Relaxed structures: amorphous SiO2/HfO2 with an oxide layer of 50% Be and 50% Sr

Each slab has the added oxide between SiO2 below and HfO2 above. Learned potentials melted, quenched and relaxed it. DFT then relaxed only its middle, for up to 12 steps.

A slab (Be4Hf24O104Si24Sr4), relaxed in r2SCAN:
160
Lattice="10.5 0 0 0 10.5 0 0 0 28" pbc="T T F"
O 8.038 7.598 5.102
O 9.515 9.741 5.125
O 1.297 8.131 5.188
O 1.614 5.299 5.305
O 1.598 0.231 5.352
O 8.597 4.931 5.488
O 2.584 2.646 5.602
O 6.602 9.758 5.581
Si 8.099 9.102 5.732
Si 0.568 9.525 5.685
Si 1.216 6.733 6.029
O 4.185 0.449 6.063
O 0.085 3.268 6.1
Si 1.607 3.85 6.11
Si 8.619 6.443 6.066
Si 2.69 1.112 6.185
O 10.165 6.702 6.468
Si 9.147 3.828 6.563
O 7.977 2.748 6.729
Si 5.559 10.349 6.721
O 8.351 9.051 7.344
O 0.426 9.484 7.312
O 7.773 6.522 7.439
O 2.138 6.81 7.364
O 6.371 1.012 7.468
O 2.039 4.202 7.628
O 2.243 1.185 7.754
O 9.152 0.88 7.929
Si 7.746 1.691 7.925
O 5.19 9.317 7.953
O 9.245 4.48 8.072
Si 9.56 9.828 8.099
Si 2.451 5.575 8.376
Si 8.066 5.465 8.619
O 4.051 5.562 8.622
O 6.657 4.666 8.699
O 7.744 2.307 9.414
Si 5.397 9.752 9.491
Si 5.328 5.105 9.604
O 6.951 10.167 9.606
O 1.597 5.736 9.709
O 9.508 9.496 9.697
Sr 1.719 0.81 9.809
O 4.407 0.405 10.113
O 8.621 5.906 10.073
O 5.112 8.53 10.494
O 10.38 1.981 10.619
Si 8.81 2.18 10.622
O 4.791 3.933 10.626
Si 8.15 9.788 10.615
O 5.941 6.217 10.665
Si 1.595 5.744 11.31
O 7.622 8.432 11.341
O 8.353 0.715 11.425
Si 6.149 7.66 11.387
O 8.579 3.572 11.46
Si 9.025 5.14 11.454
O 2.103 7.239 11.736
Si 4.146 0.46 11.762
O 0.101 5.369 11.785
O 3.519 1.997 11.91
O 2.554 4.555 11.862
O 2.867 9.897 11.936
Si 3.9 3.628 11.969
O 0.366 9.26 12.399
Si 1.868 8.688 12.462
O 5.41 0.116 12.643
O 8.239 5.839 12.671
O 5.697 7.718 12.95
Sr 10.006 1.292 13.193
O 4.519 3.979 13.42
Be 5.721 9.419 13.733
Be 0.113 8.786 13.946
O 1.897 8.356 14.071
Si 8.632 6.172 14.214
Be 5.882 6.827 14.204
O 8.018 2.586 14.288
O 9.489 7.578 14.269
O 7.112 9.573 14.493
O 4.508 9.548 14.768
O 10.174 10.013 14.837
O 9.414 4.91 14.913
O 7.18 6.445 14.915
Sr 5.978 1.378 14.992
O 4.619 6.584 15.148
O 10.271 2.338 15.45
Si 8.934 3.329 15.368
Hf 3.902 4.317 15.369
Hf 3.417 8.164 15.477
O 3.376 2.494 15.664
Hf 8.528 8.935 15.672
Be 10.271 0.72 15.977
O 2.186 4.798 16.23
O 5.409 4.582 16.716
O 8.181 3.581 16.787
O 2.015 7.48 16.832
O 8.946 0.126 16.855
O 1.129 0.822 16.862
O 9.816 7.627 16.942
O 7.3 7.954 17.096
Hf 1.849 2.798 17.174
Hf 5.805 6.623 17.243
O 6.156 0.804 17.275
Hf 0.571 6.008 17.334
O 4.439 8.268 17.347
O 0.237 3.987 17.66
O 3.749 2.937 18.176
Hf 7.68 0.65 18.43
Sr 4.14 0.461 18.516
Hf 8.878 3.88 18.614
O 4.366 6.022 18.625
Hf 2.953 7.579 18.642
Hf 0.38 0.41 18.686
Hf 5.17 4.078 18.746
O 9.482 5.872 18.716
Hf 8.638 7.782 18.665
O 9.403 1.896 18.773
O 6.852 5.69 18.839
O 1.629 6.124 19.029
O 1.589 2.044 19.081
O 6.802 2.658 19.113
O 1.998 9.418 19.069
O 9.68 9.39 19.112
O 7.032 9.375 19.183
O 3.047 0.61 20.743
O 8.297 0.609 20.747
O 3.045 4.109 20.745
O 8.297 4.109 20.749
O 3.047 7.609 20.742
O 8.299 7.608 20.748
O 0.518 0.609 20.936
O 5.769 0.61 20.94
O 0.517 4.11 20.94
O 5.767 4.107 20.939
O 0.518 7.61 20.939
O 5.771 7.608 20.939
Hf 1.633 2.361 21.227
Hf 6.884 2.36 21.232
Hf 1.632 5.861 21.226
Hf 6.884 5.857 21.23
Hf 1.634 9.359 21.224
Hf 6.885 9.359 21.229
Hf 4.297 0.608 22.329
Hf 9.55 0.608 22.331
Hf 4.296 4.107 22.33
Hf 9.547 4.109 22.333
Hf 4.297 7.608 22.326
Hf 9.548 7.609 22.332
O 3.002 2.361 22.701
O 8.253 2.361 22.707
O 3.001 5.864 22.7
O 8.252 5.86 22.706
O 3.002 9.362 22.699
O 8.253 9.362 22.705
O 0.195 2.357 22.753
O 5.444 2.358 22.756
O 0.194 5.859 22.754
O 5.442 5.857 22.752
O 0.195 9.359 22.752
O 5.444 9.357 22.752

A slab (Be4Hf24O104Si24Sr4), relaxed in r2SCAN:
160
Lattice="10.5 0 0 0 10.5 0 0 0 28" pbc="T T F"
O 3.55 8.438 5.043
O 6.117 7.909 5.105
O 0.806 8.001 5.237
O 8.722 7.001 5.276
O 2.307 5.9 5.484
O 5.354 0.035 5.702
O 6.654 5.325 5.745
Si 2.321 7.546 5.665
Si 4.986 8.916 5.73
Si 7.18 6.887 5.835
O 6.625 2.439 6.107
Si 10.06 7.42 6.141
Si 6.469 0.862 6.627
O 7.717 10.283 6.571
O 0.992 3.598 6.678
Si 6.401 3.985 6.688
Si 1.484 5.181 6.733
O 0.138 6.085 6.902
O 9.618 8.591 7.193
O 4.889 4.062 7.257
O 7.299 7.582 7.321
O 2.421 7.739 7.28
O 4.834 8.659 7.336
Si 8.091 9.01 7.558
O 7.447 4.266 7.887
Si 1.266 2.675 8.013
O 2.571 5.163 7.959
O 0.709 1.144 8.125
Si 3.432 8.661 8.13
O 2.777 10.134 8.123
O 2.889 2.609 8.204
O 6.251 1.048 8.252
Si 3.678 4.028 8.324
O 8.048 9.331 9.12
Si 1.507 10.483 9.09
O 0.629 3.464 9.309
Si 7.319 4.316 9.541
O 3.802 8.178 9.622
Si 6.592 1.486 9.738
O 1.368 8.878 9.662
O 8.176 1.322 9.91
O 3.989 4.396 9.88
O 6.285 3.065 9.954
O 6.739 5.73 10.131
O 10.257 -0.001 10.182
O 8.741 4.014 10.2
Si 8.681 10.323 10.198
O 1.966 0.872 10.451
Si 2.47 8.079 10.587
O 5.851 0.414 10.743
Si 10.25 3.656 10.667
O 2.281 6.45 10.652
Si 3.422 5.387 11.057
O 6.144 8.219 11.263
Si 0.597 0.824 11.367
Si 6.228 6.596 11.436
O 10.354 2.24 11.556
O 8.13 9.852 11.638
O 0.203 4.725 11.743
O 4.71 6.088 11.769
Si 6.485 9.721 11.751
Sr 4.155 2.27 12.005
O 2.637 8.648 12.047
O 2.821 4.461 12.231
O 0.663 10.358 12.616
Be 1.367 4.893 12.658
O 7.123 6.268 12.72
Be 2.235 9.941 12.722
O 6.38 2.285 12.974
O 3.049 0.588 13.176
O 6.123 10.134 13.25
Si 6.56 1.071 13.96
O 1.302 5.363 14.124
O 9.245 6.275 14.141
Be 2.557 1.479 14.306
Si 7.591 6.301 14.298
O 3.505 2.769 14.397
Sr 9.816 9.764 14.63
O 8.01 0.936 14.722
Sr 9.05 3.223 14.74
Sr 3.883 5.237 14.744
Si 0.186 6.26 14.906
O 7.094 4.895 14.964
O 7.1 7.64 15.025
O 1.31 1.129 15.145
O 0.726 7.742 15.215
O 5.584 1.261 15.289
Be 4.628 2.476 15.355
O 10.404 5.502 16.328
O 4.984 3.491 16.451
O 5.302 6.258 16.71
O 0.007 2.81 16.821
O 8.118 9.661 16.821
Hf 6.831 0.767 16.946
O 7.733 2.759 16.901
O 2.469 6.184 16.92
O 5.586 9.639 16.881
O 0.256 9.788 16.898
O 2.789 9.773 16.902
O 2.563 2.803 17.05
Hf 1.397 1.045 17.13
Hf 6.624 4.591 17.143
O 7.907 6.226 17.089
Hf 6.674 7.932 17.086
Hf 1.553 8.168 17.107
Hf 1.345 4.394 17.364
O 5.263 1.204 18.219
Hf 9.212 2.706 18.418
Hf 4.085 2.856 18.402
Hf 4.05 6.278 18.396
O 0.005 7.801 18.363
Hf 9.369 9.71 18.428
Hf 4.165 9.803 18.379
Hf 9.266 6.189 18.497
O 10.442 1.031 18.642
O 5.224 7.944 18.628
O 5.261 4.565 18.715
O 7.938 0.922 18.792
O 10.47 4.502 18.776
O 2.717 8.02 18.839
O 2.778 0.992 18.864
O 7.934 4.443 18.869
O 2.705 4.541 18.91
O 7.977 8.036 18.868
O 3.861 2.757 20.54
O 9.11 2.755 20.539
O 3.862 6.246 20.539
O 9.11 6.252 20.538
O 3.864 9.747 20.534
O 9.116 9.749 20.538
O 1.331 2.75 20.73
O 6.581 2.751 20.733
O 1.332 6.249 20.73
O 6.582 6.249 20.735
O 6.587 9.748 20.727
O 1.336 9.75 20.737
Hf 2.448 1.001 21.019
Hf 7.699 1.002 21.015
Hf 2.451 4.501 21.021
Hf 7.7 4.5 21.021
Hf 2.451 7.998 21.017
Hf 7.703 7.999 21.02
Hf 5.113 2.75 22.126
Hf 10.362 2.75 22.124
Hf 5.113 6.248 22.127
Hf 10.364 6.249 22.124
Hf 5.116 9.747 22.119
Hf 10.363 9.749 22.126
O 1.007 1.001 22.548
O 3.816 1.002 22.49
O 6.258 0.997 22.54
O 9.064 1.004 22.491
O 1.011 4.497 22.547
O 3.817 4.507 22.5
O 9.068 4.507 22.497
O 1.013 7.997 22.547
O 3.82 8 22.489
O 6.263 8.001 22.547
O 9.07 8.002 22.496
O 6.262 4.496 22.551

A slab (Be4Hf24O104Si24Sr4), relaxed in r2SCAN:
160
Lattice="10.5 0 0 0 10.5 0 0 0 28" pbc="T T F"
O 10.174 3.996 5.052
O 0.719 6.55 5.12
O 10.313 9.225 5.213
O 9.475 1.37 5.443
O 7.575 3.194 5.354
O 2.319 4.42 5.431
O 6.128 1.006 5.53
O 4.923 3.544 5.705
Si 0.816 5 5.684
Si 9.132 2.937 5.761
Si 0.765 8.012 5.823
O 2.261 8.677 5.884
Si 6.217 2.586 6.031
O 4.152 6.164 5.973
Si 10.264 0.127 6.097
O 5.412 8.695 6.107
Si 3.755 4.588 6.203
O 3.888 0.28 6.283
O 1.303 0.606 6.313
Si 5.433 10.312 6.424
Si 2.505 10.096 6.686
Si 4.936 7.294 6.849
O 0.504 5.069 7.282
O 6.242 6.45 7.296
O 9.269 3.171 7.365
O 0.287 7.834 7.368
O 9.679 10.195 7.56
O 6.409 2.52 7.656
O 8.171 8.088 7.718
O 3.454 4.271 7.767
O 6.099 10.469 7.907
Si 9.75 4.507 8.15
Si 9.619 8.668 8.118
O 4.032 7.667 8.153
O 8.523 5.543 8.276
Si 7.463 6.754 8.289
O 2.544 9.824 8.278
Si 6.594 1.3 8.717
Si 3.231 8.671 9.163
O 8.107 1.11 9.315
Si 2.965 3.953 9.265
O 1.768 2.833 9.352
O 10.039 4.074 9.662
O 6.858 7.137 9.725
O 9.93 8.543 9.693
O 5.742 1.495 10.039
O 2.44 5.318 9.954
O 2.061 8.031 10.058
O 4.287 9.394 10.141
O 4.062 3.359 10.281
Si 0.559 3.079 10.407
Si 8.721 1.283 10.802
O 10.332 1.683 10.844
Si 0.573 8.108 10.798
Si 4.822 2.225 11.124
O 0.374 6.495 11.149
Si 6.63 6.759 11.263
O 8.146 2.671 11.424
O 7.179 5.223 11.365
Si 1.656 5.536 11.368
O 1.088 3.971 11.714
Si 4.402 9.887 11.677
O 3.967 0.998 11.804
O 5.142 6.83 11.789
O 8.447 10.492 11.757
O 5.974 9.9 12.016
Si 7.197 3.788 12.098
O 0.517 8.995 12.085
O 5.721 3.071 12.192
O 7.584 7.803 12.171
Be 3.779 7.286 12.252
O 2.637 6.161 12.517
Si 7.428 9.42 12.497
O 3.582 8.835 12.597
O 7.811 4.108 13.552
Sr 9.862 2.381 13.962
Sr 1.591 9.245 14.102
O 7.463 9.595 14.115
O 7.54 1.811 14.386
Be 6.918 3.165 14.531
Be 6.848 0.547 14.557
Sr 7.413 6.195 14.676
Sr 2.475 5.4 14.96
O 0.348 0.547 15.139
O 5.904 4.044 15.235
O 5.568 0.141 15.292
O 5.709 7.711 15.265
Be 6.259 9.163 15.314
O 0.605 3.956 15.37
O 1.154 7.315 15.599
Hf 10.444 0.477 17.013
O 4.12 2.329 17.043
O 9.247 2.257 16.958
O 4.178 5.754 16.983
O 6.834 5.812 17.004
O 9.346 9.152 16.987
O 6.723 9.254 16.966
O 6.604 2.167 17.122
Hf 0.094 3.796 17.236
Hf 5.61 3.973 17.176
O 9.67 5.765 17.153
O 4.17 9.161 17.155
Hf 5.391 0.514 17.284
Hf 5.55 7.483 17.272
Hf 0.21 7.639 17.272
O 1.312 9.579 17.604
O 1.187 1.918 17.791
O 1.861 4.304 18.086
O 1.771 7.263 18.513
Hf 7.993 2.193 18.619
Hf 2.919 2.416 18.577
Hf 8.166 5.763 18.607
Hf 2.914 9.093 18.63
Hf 8.04 9.242 18.605
O 6.983 4.027 18.746
Hf 3.083 5.751 18.675
O 6.95 7.501 18.823
O 6.783 0.422 18.866
O 3.854 0.522 18.978
O 9.373 0.483 19.017
O 4.238 4.014 19.099
O 9.477 3.951 19.082
O 4.263 7.467 19.098
O 9.469 7.531 19.099
O 3.027 2.251 20.742
O 8.278 2.253 20.747
O 3.019 5.737 20.745
O 8.269 5.737 20.747
O 3.026 9.241 20.744
O 8.278 9.241 20.745
O 0.302 2.243 20.937
O 5.553 2.246 20.939
O 0.295 5.739 20.941
O 5.545 5.745 20.946
O 0.302 9.238 20.933
O 5.548 9.242 20.941
Hf 4.437 0.496 21.229
Hf 9.688 0.49 21.227
Hf 4.432 3.994 21.232
Hf 9.678 3.99 21.233
Hf 4.432 7.492 21.232
Hf 9.683 7.488 21.229
Hf 1.769 2.242 22.325
Hf 7.02 2.245 22.329
Hf 1.764 5.738 22.329
Hf 7.016 5.743 22.332
Hf 1.768 9.238 22.325
Hf 7.018 9.242 22.327
O 3.06 0.494 22.693
O 8.311 0.495 22.694
O 3.056 3.991 22.703
O 8.306 3.994 22.708
O 3.056 7.49 22.7
O 8.308 7.49 22.698
O 0.621 0.488 22.752
O 5.871 0.494 22.755
O 0.614 3.989 22.759
O 5.864 3.994 22.761
O 0.617 7.491 22.757
O 5.867 7.497 22.762

A slab (Be4Hf24O104Si24Sr4), relaxed in r2SCAN:
160
Lattice="10.5 0 0 0 10.5 0 0 0 29" pbc="T T F"
O 3.506 0.895 5.493
O 6.03 0.002 5.62
O 0.724 1.404 5.644
O 8.492 1.073 5.721
O 3.828 8.836 5.932
Si 4.524 10.298 6.157
Si 2.151 1.126 6.376
Si 9.848 1.529 6.501
O 7.426 4.479 6.55
O 1.508 7.546 6.494
Si 7.138 0.727 6.566
O 4.62 3.964 6.606
O 1.972 4.996 6.702
O 9.909 5.659 6.784
O 9.697 3.078 6.907
Si 2.565 8.672 6.977
O 6.497 2.115 7.137
O 1.912 10.171 7.098
Si 6.124 3.7 7.209
Si 0.924 6.165 7.168
O 2.488 2.455 7.272
Si 3.104 3.962 7.273
Si 8.919 4.444 7.255
O 7.571 10.186 7.75
O 4.598 0.019 7.795
O 9.974 0.565 7.814
O 3.237 8.404 8.451
Si 8.942 10.105 8.632
O 3.309 4.565 8.738
O 0.801 6.593 8.737
O 6.092 4.233 8.752
O 8.658 4.427 8.874
O 9.435 8.549 8.867
Si 4.135 9.627 9.079
Si 7.343 4.065 9.798
Si 10.472 7.583 9.76
O 5.399 9.091 9.929
O 3.22 0.115 9.985
O 8.645 0.178 10.084
O 7.411 2.515 10.27
Si 3.121 4.294 10.321
O 9.809 6.358 10.645
O 3.197 2.723 10.673
O 0.938 8.393 10.744
O 1.806 5.12 10.871
Si 2.589 1.243 10.987
O 0.994 1.344 11.009
O 10.124 3.672 10.974
Si 7.936 1.23 11.094
O 6.933 4.965 11.098
O 4.301 5.119 11.079
Si 0.17 5.112 11.27
Be 10.29 2.249 11.384
Si 6.047 9.418 11.403
Sr 3.016 7.344 11.571
O 6.616 0.425 11.668
O 7.241 8.36 11.656
O 9.103 1.547 12.139
Si 5.621 5.026 12.085
O 4.74 9.23 12.347
O 2.972 0.671 12.468
Sr 0.45 10.022 12.646
O 5.498 3.648 12.936
O 0.211 5.433 12.866
O 5.421 6.282 13.069
Si 7.91 8.176 13.155
Si 3.619 9.921 13.34
O 8.37 6.643 13.43
O 2.527 8.745 13.518
O 8.96 9.29 13.562
Si 9.55 5.633 13.99
O 6.662 8.453 14.162
O 8.777 4.304 14.444
Si 5.379 3.411 14.549
O 4.224 0.098 14.658
O 3.903 2.901 14.937
Sr 7.322 0.145 14.994
O 1.191 0.474 14.975
O 6.512 2.356 15.047
Hf 5.992 6.816 15.085
O 10.335 6.276 15.231
O 5.973 4.75 15.316
O 9.18 1.824 15.792
Hf 3.112 1.32 15.873
O 4.467 7.648 15.873
Sr 2.009 7.361 15.975
Si 0.136 1.131 16.051
Hf 7.89 3.542 16.071
O 1.235 2.288 16.496
Be 9.791 5.891 16.646
O 6.951 7.67 16.758
O 8.276 5.326 16.996
O 10.356 0.009 17.235
O 3.691 10.436 17.29
O 3.011 5.243 17.422
O 0.23 4.843 17.497
O 10.155 7.361 17.496
O 6.919 10.043 17.534
O 3.676 2.515 17.677
Hf 5.132 8.586 17.706
O 6.613 3.496 17.758
Hf 1.864 3.651 17.897
Hf 8.49 8.365 17.922
O 3.218 7.961 18.17
Be 5.199 3.13 18.472
O 5.432 6.846 18.746
Hf 7.031 5.277 18.878
O 8.765 1.698 19.005
Be 2.021 8.344 19.043
Hf 3.531 0.807 19.108
O 1.611 1.8 19.095
Hf 3.493 6.072 19.132
Hf 7.069 0.711 19.18
Hf 10.452 0.659 19.174
Hf 10.303 5.922 19.181
O 8.342 6.952 19.23
O 5.345 1.764 19.307
O 5.049 4.425 19.496
O 1.521 6.998 19.521
O 1.673 9.733 19.548
O 5.086 9.695 19.513
O 8.729 9.662 19.519
O 8.732 4.498 19.639
O 1.694 4.492 19.658
O 3.413 0.355 21.235
O 6.916 0.356 21.236
O 10.417 0.357 21.231
O 3.404 5.607 21.227
O 6.908 5.606 21.223
O 10.419 5.606 21.227
O 3.415 3.079 21.428
O 6.92 3.081 21.425
O 10.418 3.08 21.43
O 3.411 8.331 21.428
O 6.913 8.33 21.419
O 10.412 8.331 21.422
Hf 1.666 4.197 21.715
Hf 5.165 4.196 21.709
Hf 8.669 4.195 21.712
Hf 1.662 9.448 21.716
Hf 5.163 9.447 21.719
Hf 8.664 9.448 21.715
Hf 3.417 1.61 22.818
Hf 6.918 1.613 22.818
Hf 10.418 1.608 22.819
Hf 3.409 6.858 22.812
Hf 6.911 6.86 22.808
Hf 10.412 6.862 22.812
O 1.664 0.317 23.19
O 5.166 0.318 23.192
O 8.671 0.317 23.188
O 1.668 2.759 23.246
O 5.169 2.76 23.238
O 8.667 2.76 23.245
O 1.662 5.568 23.189
O 5.159 5.567 23.178
O 8.662 5.569 23.179
O 1.658 8.01 23.242
O 5.164 8.007 23.24
O 8.659 8.01 23.239

A slab (Be4Hf24O104Si24Sr4), relaxed in r2SCAN:
160
Lattice="10.5 0 0 0 10.5 0 0 0 28" pbc="T T F"
O 3.889 1.062 5.136
O 4.682 3.587 5.052
O 5.248 6.187 5.129
O 7.399 4.626 5.164
O 4.439 8.883 5.226
O 2.062 2.992 5.488
Si 5.783 4.693 5.547
O 0.279 1.008 5.568
O 9.86 3.636 5.74
Si 3.622 2.554 5.775
O 8.658 9.953 5.824
O 9.553 6.292 5.898
Si 5.192 7.603 5.924
Si 4.602 10.347 5.933
O 6.201 0.14 6.1
Si 0.587 2.57 6.06
Si 8.778 4.847 6.064
O 6.732 8.081 6.201
O 0.325 8.695 6.335
Si 10.162 10.208 6.366
Si 7.301 9.563 6.603
Si 10.303 7.266 6.989
O 5.727 4.439 7.139
O 4.367 7.405 7.294
O 3.867 2.398 7.394
O 4.069 10.345 7.478
O 8.222 4.952 7.611
O 1.017 6.368 7.605
O 0.714 2.523 7.676
O 10.142 0.188 7.92
O 9.318 7.638 8.233
O 7.586 9.566 8.206
Si 6.739 4.906 8.297
Si 4.22 1.172 8.42
Si 10.347 1.604 8.687
Si 4.479 6.776 8.767
O 3.269 5.756 9.015
Si 1.637 5.965 9.062
O 5.851 5.998 9.069
O 8.843 2.1 9.194
Si 8.415 8.579 9.216
O 5.62 1.235 9.27
O 7.071 3.919 9.547
O 1.197 4.497 9.489
O 4.399 8.039 9.741
O 3.324 0.973 9.768
O 0.702 1.882 10.049
O 1.305 7.164 10.096
O 7.547 7.513 10.084
Si 8.313 3.15 10.368
O 9.123 9.493 10.35
Si 0.751 3.422 10.616
Si 4.73 0.927 10.664
O 9.701 3.902 10.855
Sr 5.184 4.285 11.323
Si 4.496 8.428 11.313
O 4.979 9.978 11.376
Si 7.246 7.124 11.651
Si 1.51 7.624 11.657
O 4.88 2.012 11.768
O 7.618 3.017 11.827
O 1.778 3.498 11.83
O 5.649 7.448 11.905
O 2.995 8.268 11.872
O 7.324 5.569 12.042
Si 9.336 9.246 11.966
O 0.368 8.688 12.074
O 1.442 6.292 12.549
O 8.322 8.025 12.466
Be 7.929 4.284 12.744
O 9.008 10.476 12.892
Si 2.481 3.237 13.3
O 3.91 4 13.351
O 2.435 1.67 13.636
Sr 4.928 0.694 13.822
Be 8.937 0.773 14.216
O 4.776 8.83 14.2
O 8.092 4.349 14.289
O 1.532 4.018 14.409
Hf 1.504 6.107 14.496
O 1.57 8.076 14.8
Be 1.705 1.019 14.876
O 10.359 0.732 14.977
O 7.561 1.123 14.974
O 10.087 5.979 15.137
Sr 5.481 4.52 15.169
O 3.317 6.308 15.43
Si 9.082 4.73 15.534
Hf 3.471 8.53 15.471
O 2.871 10.473 15.488
Sr 9.987 8.665 15.69
O 4.896 2.086 15.919
Be 1.156 3.57 15.908
O 9.98 3.446 16.053
O 1.726 2.085 16.194
Hf 6.692 1.181 16.78
O 8.135 5.295 16.761
Hf 10.301 1.353 16.957
O 1.672 4.703 16.996
Hf 3.484 1.249 17.052
O 0.889 10.184 17.221
O 5.169 10.38 17.181
O 8.516 0.261 17.331
O 4.832 4.998 17.334
O 4.235 7.916 17.374
Hf 3.155 6.117 17.511
O 6.576 2.705 17.976
O 9.25 7.846 17.976
O 1.711 7.452 18.092
O 3.541 2.573 18.515
O 0.364 2.379 18.556
Hf 8.254 6.125 18.552
Hf 5.163 3.799 18.836
O 6.828 7.884 18.76
Hf 5.146 9.067 18.798
Hf 1.389 9.195 18.846
Hf 1.168 4.075 18.889
Hf 8.354 9.392 18.89
O 3.2 10.091 19.113
O 3.056 5.136 19.332
O 10.05 5.251 19.259
O 6.61 10.427 19.326
O 6.658 5.201 19.387
O 10.142 10.143 19.445
O 1.384 3.894 20.989
O 4.883 3.894 20.988
O 8.378 3.896 20.991
O 1.394 9.144 20.985
O 4.895 9.144 20.989
O 8.389 9.146 20.986
O 1.386 1.173 21.179
O 4.888 1.172 21.186
O 8.386 1.176 21.182
O 1.388 6.423 21.183
O 4.89 6.423 21.185
O 8.389 6.423 21.184
Hf 3.137 0.059 21.469
Hf 6.638 0.059 21.472
Hf 10.136 0.061 21.464
Hf 3.137 5.31 21.47
Hf 6.637 5.308 21.473
Hf 10.136 5.31 21.471
Hf 1.384 2.645 22.572
Hf 4.884 2.647 22.574
Hf 8.384 2.646 22.576
Hf 1.39 7.897 22.571
Hf 4.892 7.896 22.575
Hf 8.391 7.897 22.572
O 3.133 3.944 22.946
O 6.627 3.941 22.949
O 10.129 3.941 22.945
O 3.142 9.195 22.946
O 6.643 9.193 22.948
O 10.14 9.192 22.938
O 3.132 1.501 22.994
O 6.635 1.499 23
O 10.136 1.498 22.996
O 6.641 6.749 23
O 3.139 6.753 22.994
O 10.141 6.75 22.999

A slab (Be4Hf24O104Si24Sr4), relaxed in r2SCAN:
160
Lattice="10.5 0 0 0 10.5 0 0 0 28" pbc="T T F"
O 6.337 0.711 5.15
O 6.951 3.549 5.08
O 8.089 6.135 5.406
O 4.456 2.57 5.451
O 9.718 8.455 5.463
Si 6.037 2.273 5.592
O 7.079 8.586 5.632
O 1.895 8.942 5.614
O 0.237 0.528 5.757
Si 8.378 7.651 5.998
O 2.039 2.406 6.087
Si 7.242 4.876 6.053
O 3.613 6.975 6.142
Si 0.393 9.435 6.056
O 4.548 9.423 6.122
Si 6.135 9.835 6.071
O 5.799 5.492 6.446
Si 3.227 8.515 6.469
O 9.952 2.892 6.578
Si 0.662 1.818 6.663
Si 3.451 2.865 6.706
O 3.433 4.455 6.989
Si 4.321 5.8 7.012
O 6.229 2.314 7.189
O 8.01 4.345 7.397
O 8.595 7.397 7.585
O 6.647 10.227 7.569
O 0.296 9.447 7.669
Si 8.977 3.139 7.861
O 2.76 8.645 8.043
O 3.767 2.085 8.124
Si 6.831 1.205 8.19
O 0.946 1.65 8.274
O 8.358 1.677 8.292
O 4.397 6.359 8.509
Si 1.286 8.733 8.731
O 0.512 7.299 8.907
Si 9.336 7.227 9.03
O 9.857 3.493 9.174
O 6.09 1.529 9.545
Si 4.482 1.752 9.542
Si 0.7 2.647 9.509
O 1.895 3.714 9.672
O 8.925 5.857 9.801
O 8.738 8.374 9.977
Si 4.221 6.73 10.078
O 1.085 9.604 10.099
O 4.045 0.34 10.207
O 4.229 8.313 10.419
O 4.351 3.049 10.474
O 2.772 6.127 10.491
O 6.532 9.619 10.707
O 0.611 1.694 10.809
Si 1.974 4.793 10.89
O 9.062 0.108 10.996
O 5.366 6.099 11.013
Si 4.921 9.664 10.977
Si 0.229 0.115 11.078
Si 8.073 9.264 11.155
O 0.483 5.116 11.282
Si 9.365 5.364 11.287
Si 4.163 3.31 12.04
O 8.735 4.135 12.123
O 2.712 4.044 12.16
O 9.315 6.519 12.432
Si 5.434 5.863 12.642
O 4.724 9.918 12.569
O 0.572 10.373 12.607
O 5.388 4.156 12.672
O 8.178 8.755 12.662
O 4.022 1.925 12.838
Sr 8.663 1.573 13.269
O 6.767 6.377 13.293
O 4.062 6.205 13.404
Be 8.082 7.255 13.374
Si 4.838 0.668 13.616
Sr 0.339 8.206 13.701
Sr 1.685 1.671 13.862
O 6.287 1.229 13.959
O 10.435 3.138 13.98
Hf 9.649 4.892 13.969
O 0.953 5.882 14.192
O 3.81 0.479 14.845
O 8.92 7.026 14.812
Hf 2.771 5.787 14.926
Sr 5.895 3.486 15.003
O 8.296 4.089 15.29
O 9.076 0.335 15.412
O 1.224 10.284 15.449
O 3.558 3.958 15.481
O 3.179 7.381 15.812
Be 10.3 10.008 15.856
Be 9.212 7.331 16.274
Hf 2.895 0.151 16.62
O 10.015 8.655 16.716
O 1.726 5.175 16.934
O 6.293 5.223 16.867
Hf 7.959 0.359 17.017
O 1.562 1.967 16.951
O 7.034 2.229 17.024
Be 3.486 8.065 17.15
O 7.217 9.082 17.088
O 4.475 9.491 17.136
Hf 8.078 4.381 17.207
Hf 2.876 3.485 17.306
O 9.306 6.06 17.328
O 4.101 1.715 17.451
O 2.191 8.956 17.548
O 9.563 0.412 18.219
O 9.676 3.601 18.231
O 4.335 7.27 18.27
Hf 0.44 5.398 18.413
Hf 5.817 8.882 18.449
Hf 0.531 9.056 18.482
Hf 0.343 1.959 18.585
Hf 5.673 2.243 18.574
O 4.351 3.962 18.587
Hf 5.462 5.696 18.595
O 6.552 0.355 18.959
O 1.523 0.324 19.09
O 1.596 3.686 19.053
O 6.908 3.88 19.054
O 1.061 7.201 19.051
O 6.817 7.182 19.097
O 0.331 2.025 20.688
O 5.58 2.025 20.694
O 0.331 5.526 20.689
O 5.581 5.525 20.695
O 0.332 9.024 20.69
O 5.582 9.024 20.694
O 2.859 2.02 20.89
O 8.107 2.02 20.89
O 2.859 5.52 20.888
O 8.108 5.521 20.889
O 2.86 9.02 20.886
O 8.109 9.019 20.89
Hf 1.747 0.27 21.173
Hf 6.996 0.269 21.179
Hf 1.746 3.77 21.173
Hf 6.995 3.77 21.178
Hf 1.746 7.27 21.172
Hf 6.995 7.27 21.178
Hf 4.332 2.019 22.279
Hf 9.584 2.019 22.273
Hf 4.331 5.519 22.278
Hf 9.583 5.52 22.275
Hf 4.331 9.018 22.277
Hf 9.584 9.018 22.276
O 0.378 0.274 22.646
O 0.378 3.771 22.645
O 0.379 7.273 22.647
O 3.187 0.27 22.701
O 5.627 0.272 22.651
O 8.439 0.27 22.702
O 3.186 3.771 22.7
O 5.627 3.772 22.652
O 8.438 3.77 22.7
O 3.186 7.27 22.7
O 5.627 7.273 22.652
O 8.438 7.269 22.703
